Relaxed structures from a DFT study of the gas-phase abstraction Ru(PhEt)(chd) + H → Ru(cyclo[C(CH2CH2)CHCHCHCHCH])(chd) + H2; PhEt: ethylbenzene, chd: 1,3-cyclohexadiene

They can include metastable forms and fragments. Learned potentials proposed many of the starting structures.

The reactants' complex (14 C, 19 H and 1 Ru atoms, doublet), relaxed in ωB97X-D3(BJ):
34
pbc="F F F"
Ru 0.578 0.075 0.323
C -1.928 -2.103 -1.765
H -2.862 -2.116 -2.347
H -1.557 -3.139 -1.722
H -2.167 -1.786 -0.738
C -0.914 -1.158 -2.404
H -1.381 -0.173 -2.565
H -0.635 -1.533 -3.405
C 0.354 -0.935 -1.605
C 0.841 -1.894 -0.674
H 0.29 -2.819 -0.507
C 1.994 -1.618 0.108
H 2.326 -2.334 0.863
C 2.684 -0.389 -0.056
H 3.533 -0.149 0.584
C 2.247 0.55 -1.041
H 2.764 1.505 -1.15
C 1.095 0.279 -1.805
H 0.723 1.024 -2.512
C -1.104 0.045 1.603
H -1.663 -0.875 1.795
C 0.064 0.387 2.35
H 0.45 -0.256 3.146
C 0.738 1.557 1.855
H 1.733 1.744 2.279
C -0.054 2.814 1.522
H -0.32 3.353 2.45
H 0.592 3.496 0.944
C -1.308 2.446 0.715
H -1.294 2.938 -0.271
H -2.226 2.795 1.222
C -1.366 0.938 0.507
H -2.141 0.609 -0.198
H -0.088 -3.275 2.498
